Relaxed structures: amorphous Si60B21Al19 oxide

A learned potential made each cell by melting and quenching, and DFT then relaxed it at 0 K.

A cell of the glass, with its volume free (Al7B7O63Si21), relaxed in r2SCAN+rVV10:
98
Lattice="11.0354 0 0 0 11.0354 0 0 0 11.0354" pbc="T T T"
O 6.356 3.673 0.006
Al 2.175 3.677 0.309
O 8.156 7.72 0.307
O 7.652 0.45 0.38
Al 3.419 6.638 0.422
Si 8.925 1.507 0.476
Si 0.523 5.909 0.62
O 10.371 0.906 0.986
O 5.274 1.49 1.037
O 5.275 10.028 0.998
O 1.687 7.011 1.139
O 3.433 2.954 1.223
Si 6.342 0.337 1.322
Si 7.23 3.835 1.347
O 0.951 4.512 1.251
O 10.197 6.471 1.285
O 8.411 2.737 1.38
O 7.821 5.325 1.474
Si 8.626 6.704 1.487
B 4.222 2.051 1.748
O 4.139 5.817 1.794
O 3.425 8.44 1.929
Si 4.79 9.135 2.358
O 6.356 3.481 2.661
Al 2.074 7.641 2.744
O 6.056 8.215 2.734
O 6.796 0.11 2.835
O 8.332 7.502 2.878
O 4.026 1.574 3.058
B 3.835 5.547 3.062
B 7.302 8.248 3.319
O 4.302 10.024 3.612
O 4.245 4.495 3.802
O 3.017 6.456 3.777
Si 5.783 4.098 4.02
Si 4.056 0.463 4.188
O 1.121 7.736 4.217
O 7.525 9.105 4.402
O 6.667 5.371 4.472
Al 7.07 10.851 4.519
O 5.471 0.562 5.14
O 2.808 0.614 5.181
O 5.789 3.052 5.242
Si 2.001 6.741 5.178
O 8.229 0.434 5.624
O 1.471 5.312 5.717
Si 7.209 5.526 6.009
Al 8.073 8.612 6.084
Si 5.533 1.847 6.248
O 7.91 6.925 6.186
O 8.195 4.28 6.308
O 1.807 2.8 6.435
O 2.769 7.483 6.368
Si 2.623 1.421 6.606
O 9.616 9.076 6.709
O 3.737 4.649 6.753
O 6.694 9.465 6.809
Si 2.128 4.337 6.874
O 4.143 1.831 7.004
O 5.937 5.405 7.008
Si 8.18 0.975 7.151
O 6.689 1.66 7.296
O 9.255 2.148 7.395
B 4.889 4.648 7.469
O 2.059 0.461 7.724
Si 8.835 3.693 7.689
O 10.714 6.909 7.707
B 3.251 7.3 7.677
O 4.547 7.652 7.891
Si 10.529 8.524 7.91
O 10.112 4.617 8.023
O 0.937 9.218 8.077
O 1.716 4.586 8.394
B 10.026 5.937 8.383
Si 6.823 9.865 8.359
O 8.077 10.915 8.378
O 5.062 3.953 8.643
O 2.479 6.841 8.709
O 7.714 3.792 8.848
Si 1.59 10.466 8.883
O 7.138 8.324 9.078
O 8.97 6.273 9.247
Al 5.551 7.313 9.239
O 5.548 10.239 9.247
B 1.891 5.668 9.31
O 9.716 8.739 9.343
Si 6.381 4.334 9.563
O 0.39 0.099 9.714
O 6.298 5.912 9.802
Si 8.551 7.73 9.783
O 2.791 10.079 9.883
O 0.603 5.979 10.033
O 9.592 2.017 10.099
Al 4.36 9.627 10.352
O 2.841 5.215 10.474
Si 0.051 1.414 10.57
O 1.293 2.395 10.573
O 4.486 7.844 10.6

A cell of the glass, with its volume free (Al7B7O63Si21), relaxed in r2SCAN+rVV10:
98
Lattice="10.9254 0 0 0 10.9254 0 0 0 10.9254" pbc="T T T"
O 2.343 4.113 0.031
B 3.041 5.265 0.051
O 1.725 1.515 0.21
O 0.238 7.686 0.292
Si 10.037 6.548 0.395
O 3.611 10.602 0.362
O 9.831 1.867 0.764
Al 10.182 9.079 0.766
O 5.781 3.674 1.008
O 4.082 7.998 0.957
O 6.02 9.842 0.974
Si 2.193 2.836 1.066
O 8.883 7.635 1.082
Al 6.566 0.528 1.193
O 3.75 5.668 1.195
Si 4.477 9.531 1.197
O 3.69 2.493 1.535
O 10.164 5.329 1.454
O 6.664 6.369 1.512
B 3.598 7.058 1.844
Al 5.403 5.269 1.899
B 4.948 2.788 2.002
O 8.02 0.681 2.074
Si 9.054 1.872 2.203
O 1.319 3.236 2.313
Si 7.814 7.155 2.304
O 10.518 9.666 2.347
O 5.613 1.575 2.377
O 8.495 3.414 2.367
O 2.357 7.297 2.449
Si 9.383 4.732 2.803
O 4.114 9.835 2.767
O 4.648 6.688 3.038
O 4.948 3.913 3.099
O 8.474 6.001 3.248
O 7.601 8.432 3.239
O 10.023 1.564 3.425
O 1.899 10.273 3.434
B 3.21 10.496 3.498
Si 0.429 9.63 3.699
Al 1.064 3.812 3.919
Si 1.768 6.976 3.903
Al 5.533 0.825 3.977
O 10.331 4.3 3.993
O 6.369 10.284 3.991
O 0.636 8.073 4.24
B 7.356 9.41 4.183
O 1.728 5.439 4.251
O 3.737 0.548 4.363
B 4.295 3.989 4.353
Si 4.575 6.649 4.643
O 3.326 3.153 4.731
Si 10.573 1.273 4.894
O 1.058 2.191 4.889
O 10.833 10.582 4.915
O 6.054 2.072 5.031
O 3.096 7.493 5.019
O 4.586 5.115 5.101
Al 2.711 1.658 5.396
O 8.095 9.477 5.369
O 5.685 7.434 5.484
O 9.675 1.711 6.121
Si 6.188 1.767 6.6
B 5.589 8.179 6.649
Si 2.933 7.96 6.705
O 6.404 0.156 6.767
O 2.278 0.709 6.759
Si 7.488 9.878 6.835
O 1.799 9.029 6.992
O 4.357 8.604 7.063
O 4.712 2.179 7.189
O 2.828 6.506 7.32
O 6.682 8.551 7.323
O 7.3 2.577 7.379
Al 8.998 2.628 7.39
O 9.555 4.214 7.744
Si 1.62 10.525 7.689
O 8.526 10.194 8.006
O 0.054 10.737 7.955
O 3.149 4.004 8.135
O 0.878 5.389 8.465
Si 2.468 5.431 8.468
Si 4.254 2.894 8.567
Si 9.696 10.798 8.913
O 9.368 1.556 9.028
Si 10.374 4.843 8.953
O 2.242 10.534 9.179
O 5.489 3.616 9.351
O 3.695 1.748 9.531
O 9.641 5.998 9.846
O 3.091 6.026 9.857
O 10.648 3.614 9.995
Si 2.814 0.632 10.287
Si 9.442 2.619 10.349
O 8.027 3.446 10.35
O 9.81 10.139 10.36
Si 6.455 3.034 10.522
O 6.428 1.451 10.667

A cell of the glass, with its volume free (Al7B7O63Si21), relaxed in r2SCAN+rVV10:
98
Lattice="11.2371 0 0 0 11.2371 0 0 0 11.2371" pbc="T T T"
Si 9.84 2.839 0.075
Si 4.428 4.149 0.053
O 6.047 8.658 0.149
O 9.583 8.532 0.222
O 5.739 0.006 0.323
O 10.475 1.512 0.732
O 3.675 5.397 0.774
O 7.029 6.221 0.879
O 1.022 5.661 0.973
O 1.54 1.12 1.092
O 5.837 3.818 1.089
O 9.047 3.587 1.285
O 2.57 7.767 1.296
Al 2.967 2.042 1.369
Al 6.198 7.573 1.447
B 0.314 1.235 1.497
Si 2.463 6.171 1.464
O 3.848 9.793 1.606
Si 4.927 10.996 1.715
B 3.488 8.553 2.048
O 4.177 1.084 2.091
O 4.695 7.626 2.446
O 2.591 3.298 2.525
O 8.87 10.434 2.606
Si 6.107 3.813 2.723
O 7.271 8.249 2.739
Si 9.065 4.073 2.816
O 6.108 10.582 2.8
O 11.212 0.971 2.907
O 7.531 4.485 3.131
O 10.102 5.265 3.099
O 2.692 5.833 3.144
Si 7.488 9.936 3.246
O 6.211 2.322 3.324
O 4.861 4.589 3.41
Al 10.356 10.646 3.431
Si 3.244 4.247 3.604
O 2.855 8.563 3.565
O 9.599 2.862 3.779
O 9.466 7.397 3.827
O 0.444 9.667 3.769
Al 3.804 7.098 3.89
B 10.239 6.277 4.009
Si 7.954 7.738 4.192
Si 10.791 1.894 4.259
Si 1.774 9.293 4.587
O 7.487 0.567 4.701
Si 6.073 1.486 4.691
O 7.82 9.281 4.736
O 9.892 0.527 4.841
O 4.736 0.644 4.757
O 2.973 3.933 5.112
O 11.078 6.219 5.057
O 7.228 6.626 5.064
O 0.691 2.349 5.198
B 8.629 0.947 5.347
O 2.551 10.518 5.264
O 4.189 6.959 5.487
O 1.378 8.219 5.728
Si 3.737 0.154 5.965
O 6.187 2.406 6.021
Al 2.106 2.848 6.186
O 7.944 4.35 6.243
O 8.7 1.836 6.347
Si 0.133 7.319 6.271
Si 7.247 5.797 6.512
O 3.04 1.43 6.623
O 10.1 8.236 6.654
Si 7.518 2.896 6.795
O 4.741 10.432 6.828
O 5.729 5.546 6.981
Si 4.505 6.624 7.024
O 7.271 9.32 7.429
O 1.604 3.889 7.475
O 0.652 6.421 7.501
O 8.086 6.612 7.572
Al 8.631 8.237 7.604
Si 5.681 9.458 7.743
O 3.244 6 7.782
O 5.001 7.982 7.755
Si 1.781 5.365 8.036
O 7.39 2.815 8.377
O 5.576 10.121 9.218
O 9.209 8.364 9.365
B 8.11 3.2 9.476
O 1.567 5.383 9.663
O 8.065 4.439 10.007
O 8.912 2.274 10.111
O 5.302 4.738 10.101
O 10.52 6.482 10.388
B 9.895 7.627 10.441
B 8.817 9.2 10.5
O 7.943 10.178 10.5
Si 6.282 10.04 10.642
Si 0.401 5.328 10.745
O 10.955 3.877 10.781
Al 6.786 5.008 10.978
O 3.53 2.864 11.181
